Relaxed surfaces of Tl2Mo2TeO9 (C2/c)

Miller indices refer to the conventional cell with roughly a = 21.2 Å, b = 7.5 Å, c = 11.3 Å, beta = 102.8°. A slab's termination, or an adsorbate's site, needn't be the most stable one. Unless it was free, the lattice is the bulk crystal's, which may come from another functional.

A (100) slab (16 Mo, 72 O, 8 Te and 16 Tl atoms), relaxed in r2SCAN+rVV10:
112
Lattice="7.528 0 0 0 11.3053 0 0 0 34.6373" pbc="T T F"
Tl 6.039 0.608 7.653
Tl 1.489 6.261 7.653
O 2.525 3.7 8.438
O 5.003 9.353 8.438
Tl 5.279 3.909 8.649
Tl 2.249 9.562 8.649
O 3.717 0.635 8.867
O 3.811 6.287 8.867
O 0.289 2.25 9.051
O 7.239 7.902 9.051
O 0.466 5.035 9.493
O 7.062 10.688 9.493
Mo 1.42 3.366 9.729
Mo 6.108 9.018 9.729
Mo 3.815 0.927 10.585
Mo 3.713 6.579 10.585
O 5.127 2.029 10.675
O 5.529 5.196 10.69
O 2.401 7.682 10.675
O 1.999 10.849 10.69
O 2.418 2.225 10.851
O 5.11 7.878 10.851
O 2.827 4.905 11.009
O 4.701 10.558 11.009
Te 7.224 5.58 11.358
Te 0.304 11.233 11.358
O 0.299 3.761 11.571
O 7.229 9.414 11.571
O 3.472 0.558 12.701
O 4.056 6.21 12.701
Te 3.478 4.382 12.915
Te 4.05 10.034 12.915
O 6.621 5.063 13.29
O 0.907 10.716 13.29
O 1.356 2.08 13.382
O 6.172 7.733 13.382
O 6.194 2.306 13.594
O 1.794 4.757 13.607
O 1.334 7.959 13.594
O 5.734 10.409 13.607
Mo 7.52 3.396 13.706
Mo 0.008 9.048 13.706
Mo 2.313 0.912 14.533
Mo 5.215 6.565 14.533
O 4.279 4.938 14.784
O 3.249 10.59 14.784
O 3.422 2.046 15.228
O 4.106 7.699 15.228
O 0.137 3.633 15.432
O 7.391 9.286 15.432
Tl 5.886 0.593 15.533
Tl 1.642 6.246 15.533
O 1.163 0.682 15.835
O 6.365 6.334 15.835
Tl 5.563 3.951 16.992
Tl 1.965 9.603 16.992
Tl 1.965 2.675 17.645
Tl 5.563 8.328 17.645
O 1.163 0.291 18.803
O 6.365 5.944 18.803
Tl 5.886 0.379 19.105
Tl 1.642 6.032 19.105
O 7.391 2.992 19.206
O 0.137 8.645 19.206
O 4.106 4.579 19.41
O 3.422 10.232 19.41
O 3.249 1.688 19.853
O 4.279 7.34 19.853
Mo 2.313 0.06 20.104
Mo 5.215 5.713 20.104
Mo 0.008 3.23 20.931
Mo 7.52 8.882 20.931
O 5.734 1.869 21.03
O 1.334 4.319 21.043
O 1.794 7.521 21.03
O 6.194 9.972 21.043
O 0.907 1.562 21.348
O 6.172 4.545 21.255
O 6.621 7.215 21.348
O 1.356 10.198 21.255
Te 4.05 2.244 21.722
Te 3.478 7.897 21.722
O 3.472 0.415 21.936
O 4.056 6.068 21.936
O 7.229 2.864 23.066
O 0.299 8.517 23.066
Te 0.304 1.045 23.279
Te 7.224 6.698 23.279
O 4.701 1.72 23.628
O 2.827 7.373 23.628
O 5.11 4.4 23.786
O 2.418 10.053 23.786
O 1.999 1.429 23.947
O 5.529 7.082 23.947
O 2.401 4.596 23.962
O 5.127 10.249 23.962
Mo 3.815 0.046 24.052
Mo 3.713 5.699 24.052
Mo 6.108 3.26 24.909
Mo 1.42 8.913 24.909
O 7.062 1.59 25.144
O 0.466 7.243 25.144
O 7.239 4.376 25.586
O 0.289 10.028 25.586
O 3.717 0.338 25.77
O 3.811 5.991 25.77
Tl 2.249 2.716 25.988
Tl 5.279 8.369 25.988
O 5.003 2.925 26.199
O 2.525 8.578 26.199
Tl 6.039 0.365 26.984
Tl 1.489 6.017 26.984

A (11-1) slab (16 Mo, 72 O, 8 Te and 16 Tl atoms), relaxed in r2SCAN+rVV10:
112
Lattice="11.245 0 0 -4.8723 12.6784 0 0 0 29.8065" pbc="T T F"
O 5.008 4.871 7.22
O 2.238 4.357 7.843
Tl 7.019 4.475 8.309
Te 3.747 5.591 8.339
Tl -0.348 5.474 8.502
O 2.854 1.719 8.725
O 0.33 2.791 9.026
Mo 2.033 3.091 9.279
O 3.222 8.547 9.55
O 5.418 6.211 9.66
O 3.835 4.303 9.77
O -1.514 7.77 9.998
O 1.262 5.08 10.212
Tl 9.443 1.904 10.436
Tl 6.793 8.424 10.503
O 6.452 4.002 10.96
O 4.01 12.022 11.136
O 2.194 2.697 11.18
Mo 5.208 5.195 11.229
Mo 3.041 8.491 11.235
O 0.278 0.603 11.343
O 1.067 7.597 11.375
O 2.044 10.14 11.439
O 3.305 6.562 11.485
O 6.85 0.998 11.563
Te 4.795 1.267 11.732
Mo -1.082 7.771 11.66
O 4.617 8.959 11.839
O -3.147 10.69 11.811
Te 1.423 5.776 11.917
Mo 2.467 11.888 11.924
O 0.252 12.025 11.922
O -0.668 5.957 11.953
O -0.639 9.621 11.951
O 2.983 0.38 12.233
O 5.986 6.302 12.337
Mo 1.048 1.791 12.355
O 4.121 4.182 12.443
O -0.218 2.977 12.514
O -2.645 7.731 12.458
Mo -1.607 11.153 12.459
Tl 8.318 4.967 13.011
Tl 5.835 11.347 13.087
O 5.023 1.82 13.484
O 2.558 8.298 13.478
O 2.849 11.814 13.605
O 2.435 2.661 13.85
O 0.844 0.803 13.979
O -0.199 7.811 13.966
O -1.746 10.945 14.154
Mo 4.204 3.836 14.315
Tl 4.657 7.583 14.484
Te 1.302 9.151 14.542
O 5.898 4.15 14.65
O 3.439 5.288 14.832
Tl 7.005 1.592 14.926
Tl -3.319 8.912 14.881
O 0.246 5.217 14.974
O -2.213 6.355 15.156
Te 2.383 1.353 15.265
Tl -0.971 2.922 15.322
Mo -0.519 6.669 15.492
O 0.559 12.238 15.653
O 3.884 2.694 15.841
O 2.841 9.701 15.828
O 1.251 7.844 15.956
O -4.035 11.369 16.202
O 1.127 2.207 16.329
O -1.338 8.684 16.323
Tl 4.223 11.836 16.72
Tl 6.613 5.538 16.796
O 6.331 2.773 17.348
O 3.903 7.527 17.293
Mo 0.42 12.03 17.348
O -0.435 6.322 17.363
O 8.944 4.202 17.47
Mo 2.638 8.713 17.452
O 0.703 10.124 17.574
O 4.324 0.883 17.855
O 4.354 4.547 17.854
Te 2.262 4.729 17.889
O -1.439 11.158 17.884
Mo -3.654 11.295 17.883
O 10.313 1.546 17.968
O 1.96 12.493 17.995
Mo 4.768 2.733 18.146
Te -1.11 9.237 18.075
O -3.164 9.507 18.243
O 0.38 3.943 18.321
O 1.641 0.364 18.368
O 2.618 2.908 18.432
O 3.408 9.902 18.464
Mo 0.644 2.014 18.572
Mo -1.523 5.309 18.578
O 1.492 7.808 18.627
O 6.049 11.161 18.67
O 8.479 6.502 18.847
Tl 8.138 2.081 19.304
Tl 5.487 8.6 19.371
O 2.423 5.425 19.594
O 5.199 2.735 19.809
O -0.15 6.202 20.037
O 9.513 4.294 20.146
O 0.463 1.958 20.256
Mo 1.653 7.414 20.527
O 3.356 7.714 20.781
O 0.831 8.785 21.081
Tl 4.033 5.031 21.305
Te -0.061 4.914 21.468
Tl 7.911 6.03 21.498
O 1.448 6.148 21.964
O -1.322 5.634 22.587

A (112) slab (24 Mo, 108 O, 12 Te and 24 Tl atoms), relaxed in r2SCAN+rVV10 with the first 76 atoms held:
168
Lattice="11.245 0 0 2.6871 18.6352 0 0 0 28.6997" pbc="T T F"
O 6.27 7.605 11.518
Tl 2.064 4.7 11.741
Mo 10.211 6.505 11.735
Tl 4.258 8.959 11.828
Te 8.867 9.428 11.832
O 12.132 18.38 11.92
O 6.915 11.897 12.041
O 6.037 16.14 11.96
Te 10.049 18.378 12.102
O 5.319 2.769 12.166
O 8.446 2.95 12.336
Te 6.403 5.976 12.401
O 10.415 8.214 12.543
O 9.537 12.457 12.461
O 4.32 5.974 12.582
Te 7.585 14.926 12.67
Tl 12.194 15.395 12.674
Tl 0.455 1.019 12.761
Mo 6.241 17.849 12.768
O 10.991 5.602 13.015
O 10.182 16.749 12.984
O 4.306 12.265 13.11
O 8.295 6.504 13.156
O 2.857 2.707 13.286
O 4.669 0.532 13.544
Mo 4.543 2.445 13.668
O 5.767 10.054 13.658
Mo 5.891 11.771 13.661
O 6.323 13.995 13.667
O 7.622 16.492 13.793
Tl 2.101 11.052 13.918
O 5.002 17.796 13.979
O 9.066 14.523 14.109
O 6.054 6.667 14.166
Tl 4.19 15.072 14.18
O 10.504 10.68 14.337
Mo 10.022 12.344 14.288
O 11.565 13.171 14.298
O 2.368 5.464 14.401
Mo 3.91 6.291 14.412
O 3.429 7.956 14.362
Tl 9.742 3.563 14.52
O 7.878 11.968 14.534
O 4.866 4.113 14.59
O 8.93 0.84 14.721
Tl 11.831 7.583 14.782
O 6.31 2.143 14.907
O 7.609 4.64 15.033
Mo 8.041 6.864 15.038
O 8.165 8.581 15.042
Mo 9.389 16.191 15.032
O 9.263 18.103 15.155
O 11.076 15.928 15.413
O 5.637 12.131 15.544
O 9.626 6.37 15.59
O 3.75 1.886 15.715
O 2.941 13.033 15.685
Mo 7.691 0.786 15.932
Tl 13.477 17.617 15.938
Tl 1.739 3.24 16.026
Te 6.348 3.709 16.03
O 9.612 12.661 16.117
O 4.395 6.179 16.239
O 3.517 10.421 16.157
Te 7.529 12.659 16.299
O 5.486 15.686 16.363
O 8.613 15.866 16.534
Te 3.883 0.257 16.598
O 7.895 2.495 16.74
O 7.017 6.738 16.658
O 1.8 0.255 16.78
Te 5.065 9.208 16.867
Tl 9.674 9.677 16.871
Mo 3.721 12.13 16.965
Tl 11.868 13.935 16.959
O 7.663 11.03 17.182
Tl 5.699 9.823 7.028
O 6.199 4.674 7.081
O 8.889 13.14 7.186
Tl 6.95 14.431 7.579
O 7.825 8.6 7.981
O 9.339 18.575 8.126
Te 7.896 1.417 8.218
Te 9.082 11.673 8.25
O 6.879 11.55 8.377
O 11.953 18.482 8.351
Mo 6.514 4.466 8.728
O 6.303 2.437 8.819
O 10.894 12.172 9.029
O 6.829 18.082 8.994
O 8.354 3.858 9.078
O 5.422 8.499 9.14
O 8.44 15.884 9.081
O 7.134 6.235 9.249
Mo 8.427 17.556 9.436
Mo 7.09 8.084 9.458
O 5.046 4.593 9.651
Tl 4.631 16.867 9.742
Tl 3.937 2.198 9.885
O 8.584 1.547 10.03
O 8.604 12.394 9.97
O 12.987 16.397 10.022
O 6.033 13.601 10.078
Mo 12.546 18.065 10.054
O 0.17 0.221 10.153
Tl 12.193 9.225 10.237
Mo 6.457 11.908 10.187
O 4.864 11.183 10.255
O 10.342 17.698 10.342
O 7.402 9.831 10.439
O 11.452 6.588 10.53
O 8.833 7.858 10.703
Mo 9.132 3.335 10.79
O 10.16 10.332 10.843
Tl 3.305 13.252 10.793
O 10.83 3.079 10.89
Mo 10.628 12.572 10.852
O 10.726 14.287 10.899
O 9.035 5.216 11.046
O 8.124 17.876 11.299
O 12.211 12.064 11.438
O 2.761 0.116 11.501
O 11.171 18.519 17.199
O 1.721 6.571 17.262
O 5.808 0.76 17.401
O 4.897 13.419 17.653
O 3.206 4.348 17.801
Mo 3.304 6.064 17.848
O 3.102 15.556 17.809
Tl 10.627 5.383 17.907
O 3.773 8.303 17.857
Mo 4.8 15.3 17.91
O 5.099 10.777 17.997
O 2.48 12.047 18.169
O 6.53 8.804 18.261
O 3.59 0.937 18.357
O 9.068 7.452 18.444
Mo 7.475 6.727 18.512
Tl 1.739 9.41 18.463
O 13.762 18.414 18.547
Mo 1.386 0.571 18.645
O 7.899 5.034 18.621
O 0.945 2.238 18.677
O 5.328 6.241 18.73
O 5.348 17.088 18.67
Tl 9.995 16.437 18.814
Tl 9.302 1.768 18.958
O 8.886 14.042 19.048
Mo 6.842 10.551 19.242
Mo 5.505 1.08 19.263
O 6.798 12.4 19.451
O 5.492 2.751 19.619
O 8.511 10.136 19.56
O 5.578 14.777 19.622
O 7.104 0.554 19.705
O 3.038 6.463 19.671
O 7.629 16.198 19.881
Mo 7.418 14.169 19.972
O 1.98 0.153 20.349
O 7.053 7.085 20.323
Te 4.851 6.962 20.45
Te 6.036 17.218 20.482
O 4.593 0.06 20.573
O 6.107 10.035 20.719
Tl 6.983 4.204 21.121
O 5.043 5.495 21.514
O 7.733 13.961 21.619
Tl 8.233 8.812 21.672

A (11-2) slab (24 Mo, 108 O, 12 Te and 24 Tl atoms), relaxed in r2SCAN+rVV10 with the first 70 atoms held:
168
Lattice="11.245 0 0 3.8529 17.3162 0 0 0 29.3282" pbc="T T F"
Tl 9.181 3.68 11.807
O 5.952 8.274 11.818
O 6.379 0.774 11.935
O 9.453 13.276 11.861
Te 8.75 16.596 11.896
O 2.149 4.558 12.087
O 2.569 10.466 12.257
O 3.636 0.474 12.555
O 4.056 6.381 12.724
O 11.071 10.166 12.876
Te 12.553 11.66 12.915
O 11.499 2.666 12.993
Tl 8.27 7.259 13.004
O 11.85 14.979 12.95
O 8.877 1.288 13.199
O 6.925 3.177 13.248
Te 4.842 3.353 13.205
O 11.04 5.316 13.31
Tl 4.702 10.232 13.427
Tl 7.944 11.771 13.371
Mo 1.034 4.128 13.555
O 7.114 14.474 13.723
O 2.95 2.75 13.902
O 2.855 12.646 13.918
Mo 7.335 1.48 14.004
Tl 4.272 14.971 13.981
O 5.191 1.811 14.307
O 10.703 16.998 14.342
O 1.619 0.357 14.368
O 4.975 4.608 14.569
O 2.415 5.455 14.619
Mo 4.182 6.729 14.609
O 3.406 8.265 14.556
O 9.062 9.245 14.558
Mo 11.727 15.396 14.616
Mo 3.204 1.013 14.712
Mo 10.749 9.68 14.719
O 12.516 10.955 14.709
O 5.869 7.164 14.77
O 11.525 8.144 14.773
O 9.955 11.801 14.759
O 9.74 14.599 15.021
O 13.312 16.052 14.96
O 8.081 16.728 14.987
Tl 10.659 1.438 15.347
Mo 7.596 14.929 15.325
O 12.075 3.763 15.41
O 11.981 13.659 15.426
O 7.816 1.936 15.605
Mo 13.896 12.281 15.773
Tl 10.228 6.177 15.902
Tl 6.987 4.638 15.957
O 3.89 11.093 16.018
Te 10.088 13.056 16.123
O 8.005 13.233 16.08
O 6.053 15.121 16.129
Tl 6.661 9.15 16.324
O 3.432 13.744 16.335
O 3.08 1.43 16.378
Te 2.378 4.749 16.413
O 3.859 6.244 16.452
O 10.875 10.028 16.604
O 11.294 15.936 16.774
O 12.361 5.943 17.072
O 12.781 11.851 17.241
O 8.551 15.635 17.393
Te 10.033 17.13 17.432
O 5.478 3.133 17.467
O 8.979 8.135 17.51
Tl 5.75 12.729 17.521
O 5.007 5.1 7.586
Tl 4.197 15.922 7.675
O 8.736 15.827 7.865
O 3.178 13.504 7.952
Te 10.939 15.443 8.34
O 2.259 4.787 8.399
Te 3.761 6.163 8.392
O 3.206 9.453 8.466
O 7.096 0.037 8.622
O 2.562 0.115 8.571
O 6.206 14.751 8.586
Tl 7.006 4.904 8.78
Tl 10.616 6.268 8.841
O 11.479 13.211 8.954
Mo 7.365 16.054 8.981
O 12.741 15.389 9.113
O 9.683 8.949 9.185
Mo 13.395 13.433 9.326
O 5.387 7.216 9.401
Tl 6.742 9.487 9.442
O 8.452 12.702 9.366
O 6.029 2.675 9.6
O 13.38 11.626 9.781
O 10.145 14.986 10.016
O 4.959 0.031 10.126
Mo 6.715 1.188 10.083
O 11.531 3.847 10.086
Mo 3.049 9.961 10.075
Mo 1.98 4.224 10.176
O 3.824 5.485 10.202
Mo 9.908 12.97 10.223
O 2.763 2.687 10.275
O 12.513 6.396 10.286
O 8.385 1.567 10.407
O 12.294 9.163 10.495
O 4.639 10.57 10.477
O 10.653 11.282 10.471
Tl 5.972 13.325 10.724
O 14.295 13.993 10.716
Mo 10.133 9.442 10.772
O 7.263 15.607 10.849
O 3.285 8.213 10.949
Mo 5.174 6.813 11.236
Tl 1.499 0.815 11.298
Tl 13.404 16.533 11.446
O 6.421 5.616 11.451
O 8.579 9.736 11.528
Te 12.684 7.657 11.636
O 10.528 7.796 11.56
Te 2.247 8.752 17.693
O 6.352 6.673 17.8
O 4.402 8.613 17.768
O 8.51 10.794 17.877
Tl 5.38 17.192 17.882
Tl 13.431 15.594 18.031
Mo 9.756 9.596 18.092
O 11.646 8.196 18.379
O 7.667 0.802 18.48
O 0.636 2.417 18.612
Tl 8.959 3.084 18.604
Mo 4.797 6.967 18.556
O 2.637 7.246 18.833
O 4.277 5.127 18.858
O 10.292 5.84 18.851
O 6.546 14.842 18.921
O 2.417 10.014 19.042
Mo 5.022 3.439 19.105
O 11.107 10.924 19.127
O 12.167 13.722 19.053
Mo 12.951 12.186 19.152
O 3.399 12.563 19.242
Mo 8.215 15.221 19.245
O 9.971 16.378 19.202
O 4.785 1.424 19.312
Mo 11.882 6.448 19.253
O 1.551 4.784 19.547
O 8.902 13.735 19.728
Tl 8.188 6.923 19.887
O 9.543 9.194 19.927
Mo 1.536 2.976 20.003
O 6.478 3.707 19.962
O 5.247 7.461 20.143
O 2.189 1.02 20.215
Mo 7.565 0.355 20.348
O 3.452 3.199 20.374
Tl 4.314 10.141 20.487
Tl 7.925 11.505 20.548
O 8.724 1.658 20.742
O 7.835 16.372 20.707
O 12.369 16.294 20.758
O 11.725 6.956 20.863
Te 11.17 10.246 20.936
O 12.672 11.622 20.929
Te 3.992 0.966 20.989
O 11.752 2.905 21.376
O 6.195 0.582 21.464
Tl 10.734 0.487 21.654
O 9.924 11.309 21.742

A (10-1) slab (16 Mo, 72 O, 8 Te and 16 Tl atoms), relaxed in r2SCAN+rVV10:
112
Lattice="7.528 0 0 0 21.7054 0 0 0 26.2925" pbc="T T F"
Te 0.65 4.472 7.444
O 1.155 6.431 7.406
Te 3.114 15.325 7.444
O 2.609 17.283 7.406
O 2.268 3.873 8.027
O 7.381 8.762 8.047
O 1.496 14.726 8.027
O 3.911 19.615 8.047
Tl 5.295 0.227 8.34
Tl 5.997 11.079 8.34
O 7.168 2.906 8.466
O 4.124 13.759 8.466
Mo 0.402 7.349 8.861
Mo 3.362 18.202 8.861
O 7.323 5.262 9.017
O 3.969 16.114 9.017
O 4.571 9.267 9.579
O 6.721 20.12 9.579
O 1.734 7.811 9.839
O 2.03 18.663 9.839
Tl 2.477 2.634 10.038
Mo 6.407 3.56 10.042
Tl 1.287 13.487 10.038
Mo 4.885 14.412 10.042
O 5.218 2.272 10.166
O 6.554 7.366 10.224
O 6.074 13.125 10.166
O 4.738 18.218 10.224
O 5.324 4.942 10.672
O 6.819 10.162 10.726
O 5.968 15.795 10.672
O 4.473 21.014 10.726
Mo 5.635 8.875 10.891
Tl 2.121 10.085 10.914
Mo 5.657 19.728 10.891
Tl 1.643 20.938 10.914
O 2.646 5.024 11.078
O 1.118 15.877 11.078
O 0.009 3.229 11.306
O 3.755 14.082 11.306
O 4.404 7.301 11.804
O 6.888 18.153 11.804
Mo 4.027 5.197 12.085
Mo 7.265 16.049 12.085
O 4.665 9.658 12.341
O 6.627 20.511 12.341
Tl 5.635 1.169 12.721
O 6.96 8.178 12.715
Tl 5.657 12.021 12.721
O 4.332 19.03 12.715
Te 0.085 6.213 12.812
Te 3.679 17.066 12.812
O 4.098 3.635 12.863
O 7.194 14.488 12.863
O 2.161 8.69 12.983
O 1.603 19.543 12.983
O 5.925 5.614 13.31
O 5.367 16.466 13.31
O 0.334 10.668 13.43
O 3.43 21.521 13.43
Te 3.849 8.091 13.48
Te 7.443 18.943 13.48
Tl 1.893 2.282 13.572
O 3.196 6.126 13.578
Tl 1.871 13.135 13.572
O 0.568 16.979 13.578
O 0.901 4.645 13.952
O 2.863 15.498 13.952
Mo 0.263 9.107 14.208
Mo 3.501 19.96 14.208
O 0.64 7.003 14.488
O 3.124 17.856 14.488
O 7.519 0.222 14.986
O 3.773 11.074 14.986
O 6.41 9.28 15.214
O 4.882 20.132 15.214
Tl 5.885 4.219 15.378
Mo 1.871 5.428 15.402
Tl 5.407 15.071 15.378
Mo 1.893 16.281 15.402
O 3.055 4.142 15.567
O 1.56 9.362 15.621
O 0.709 14.995 15.567
O 2.204 20.214 15.621
O 2.31 1.178 16.127
O 2.79 6.938 16.069
O 1.454 12.031 16.127
O 0.974 17.791 16.069
Tl 5.051 0.817 16.255
Mo 2.643 10.744 16.251
Tl 6.241 11.67 16.255
Mo 1.121 21.597 16.251
O 5.498 6.493 16.453
O 5.794 17.346 16.453
O 0.807 5.037 16.713
O 2.957 15.889 16.713
O 3.559 9.042 17.275
O 0.205 19.895 17.275
Mo 4.166 6.955 17.431
Mo 7.126 17.807 17.431
O 0.36 0.545 17.827
O 3.404 11.398 17.827
Tl 2.233 3.224 17.952
Tl 1.531 14.077 17.952
O 3.617 5.541 18.246
O 0.147 16.394 18.246
O 6.032 10.431 18.266
O 5.26 21.283 18.266
Te 4.414 9.831 18.848
Te 6.878 20.684 18.848
O 4.919 7.873 18.886
O 6.373 18.726 18.886

A (110) slab (32 Mo, 144 O, 16 Te and 32 Tl atoms), relaxed in r2SCAN+rVV10 with the first 96 atoms held:
224
Lattice="11.3053 0 0 4.6799 21.9977 0 0 0 28.7008" pbc="T T F"
O 1.231 1.936 11.742
O 3.571 12.934 11.742
O 6.618 1.741 11.824
O 8.958 12.74 11.824
O 6.701 6.566 11.856
O 9.041 17.565 11.856
O 10.841 3.974 12.078
Te 3.365 4.235 12.082
O 13.181 14.973 12.078
Te 5.705 15.234 12.082
O 3.868 2.193 12.173
O 3.932 6.244 12.201
Tl 10.7 10.827 12.182
O 6.208 13.192 12.173
O 6.272 17.243 12.201
Tl 13.04 21.826 12.182
Tl 7.367 9.33 12.411
Tl 9.707 20.329 12.411
Te 9.017 4.4 12.536
Te 11.357 15.399 12.536
Tl 2.966 8.755 12.621
Tl 5.306 19.754 12.621
O 5.188 4.203 12.706
O 7.528 15.202 12.706
O 4.968 10.699 12.766
O 7.308 21.698 12.766
Mo 5.548 2.095 13.125
Mo 11.201 2.091 13.113
Mo 7.888 13.094 13.125
Mo 13.54 13.09 13.113
Mo 5.578 6.312 13.152
Mo 7.918 17.311 13.152
Tl 10.938 7.462 13.408
Tl 13.278 18.461 13.408
O 10.966 0.416 13.561
O 13.306 11.415 13.561
O 9.521 2.778 13.779
O 5.364 7.935 13.772
O 11.861 13.777 13.779
O 7.704 18.934 13.772
O 5.313 0.525 13.858
O 9.427 5.603 13.891
O 7.653 11.524 13.858
O 11.767 16.601 13.891
O 0.965 2.657 14.337
O 6.884 2.858 14.275
O 3.305 13.655 14.337
O 9.224 13.857 14.275
O 6.762 5.565 14.426
O 1.375 5.766 14.363
O 9.101 16.563 14.426
O 3.714 16.765 14.363
O 4.218 2.82 14.809
O 8.332 7.898 14.842
O 6.558 13.819 14.809
O 10.672 18.897 14.842
O 8.281 0.488 14.928
O 4.124 5.645 14.922
O 10.621 11.487 14.928
O 6.464 16.643 14.922
O 2.679 8.006 15.14
O 5.019 19.005 15.14
Tl 2.707 0.961 15.293
Tl 5.047 11.96 15.293
Mo 8.067 2.111 15.549
Mo 10.407 13.109 15.549
Mo 2.445 6.332 15.588
Mo 8.097 6.327 15.576
Mo 4.785 17.33 15.588
Mo 10.437 17.326 15.576
O 11.017 8.723 15.935
O 13.357 19.721 15.935
O 8.457 4.22 15.994
O 10.797 15.218 15.994
Tl 13.019 10.666 16.08
Tl 15.359 21.665 16.08
Te 4.628 4.023 16.165
Te 6.968 15.021 16.165
Tl 8.618 10.091 16.289
Tl 10.958 21.09 16.289
O 9.713 2.179 16.499
O 9.777 6.23 16.528
Tl 5.285 8.595 16.518
O 12.053 13.178 16.499
O 12.117 17.228 16.528
Tl 7.625 19.594 16.518
Te 10.28 4.188 16.619
O 2.804 4.449 16.623
Te 12.62 15.187 16.619
O 5.144 15.447 16.623
O 6.944 1.857 16.845
O 9.284 12.856 16.845
O 7.027 6.682 16.877
O 9.367 17.68 16.877
O 12.414 6.487 16.959
O 14.754 17.486 16.959
Tl 12.176 6.812 6.673
Tl 14.516 17.811 6.673
Tl 1.911 0.08 7.409
O 1.447 2.891 7.428
Tl 4.251 11.079 7.409
O 3.787 13.89 7.428
O 7.231 2.585 7.633
O 9.571 13.583 7.633
O 4.278 0.3 7.693
O 8.082 5.322 7.732
O 6.618 11.298 7.693
O 10.422 16.321 7.732
O 10.503 9.073 7.753
O 12.843 20.072 7.753
O 4.202 3.159 7.933
O 2.554 5.388 7.926
O 6.542 14.158 7.933
O 4.894 16.387 7.926
O 1.938 8.751 8.106
O 4.278 19.75 8.106
Mo 2.525 3.743 8.474
Mo 4.865 14.741 8.474
Mo 7.928 3.814 8.599
Mo 10.268 14.813 8.599
O 9.715 0.484 8.694
Mo 11.846 9.588 8.721
O 12.055 11.483 8.694
Mo 14.186 20.586 8.721
O 11.043 6.236 8.902
O 13.383 17.235 8.902
Te 4.706 1.486 9.004
Te 7.046 12.485 9.004
Tl 8.711 7.493 9.09
Tl 11.051 18.491 9.09
O 9.68 3.3 9.236
O 12.02 14.298 9.236
Tl 5.22 6.128 9.487
Tl 7.56 17.127 9.487
O 2.864 1.856 9.57
O 5.203 12.855 9.57
Te 10.794 1.785 9.659
Te 13.134 12.784 9.659
O 1.026 3.93 9.852
O 6.836 4.122 9.918
O 3.366 14.929 9.852
O 9.176 15.121 9.918
O 3.686 4.346 10.257
O 3.664 10.63 10.328
O 6.026 15.345 10.257
O 6.004 21.629 10.328
Mo 11.316 5.386 10.412
O 11.522 9.111 10.363
Mo 13.656 16.385 10.412
O 13.862 20.11 10.363
O 6.49 10.995 10.548
O 8.83 21.994 10.548
O 9.581 5.798 11.082
O 11.921 16.797 11.082
Mo 2.515 0.538 11.232
Mo 4.855 11.537 11.232
O 9.94 1.492 11.269
O 12.415 6.344 11.302
O 12.28 12.491 11.269
O 14.755 17.343 11.302
O 1.23 2.079 17.399
O 3.705 6.93 17.431
O 3.57 13.078 17.399
O 6.045 17.929 17.431
Mo 11.13 7.885 17.469
Mo 13.47 18.884 17.469
O 4.064 2.625 17.618
O 6.404 13.623 17.618
O 9.495 8.426 18.153
O 11.835 19.425 18.153
Mo 2.329 3.037 18.288
O 4.463 10.31 18.338
Mo 4.669 14.036 18.288
O 6.803 21.309 18.338
O 9.959 4.077 18.444
O 12.322 8.791 18.373
O 12.299 15.076 18.444
O 14.661 19.79 18.373
O 6.809 4.3 18.783
O 1.314 4.493 18.849
O 9.149 15.299 18.783
O 3.653 15.492 18.849
Te 2.851 6.637 19.042
Te 5.191 17.636 19.042
O 10.782 6.567 19.131
O 13.122 17.566 19.131
Tl 8.425 2.294 19.214
Tl 10.765 13.293 19.214
O 3.966 5.123 19.465
O 6.305 16.122 19.465
Tl 4.934 0.93 19.611
Tl 7.274 11.929 19.611
Te 8.939 6.937 19.697
Te 11.279 17.936 19.697
O 2.602 2.187 19.799
O 4.942 13.186 19.799
O 3.93 7.939 20.007
Mo 4.139 9.834 19.979
O 6.27 18.938 20.007
Mo 6.479 20.833 19.979
Mo 5.717 4.608 20.102
Mo 8.057 15.607 20.102
Mo 11.121 4.68 20.226
Mo 13.46 15.679 20.226
O 2.742 10.67 20.595
O 5.082 21.669 20.595
O 11.091 3.034 20.775
O 9.443 5.264 20.768
O 13.431 14.033 20.775
O 11.783 16.262 20.768
O 5.482 10.349 20.948
O 7.822 21.348 20.948
O 5.563 3.101 20.969
O 9.367 8.123 21.008
O 7.903 14.099 20.969
O 11.707 19.122 21.008
O 6.415 5.838 21.068
O 8.755 16.837 21.068
O 12.199 5.532 21.273
Tl 11.734 8.342 21.292
O 14.539 16.531 21.273
Tl 14.074 19.341 21.292
Tl 1.469 1.61 22.028
Tl 3.809 12.609 22.028
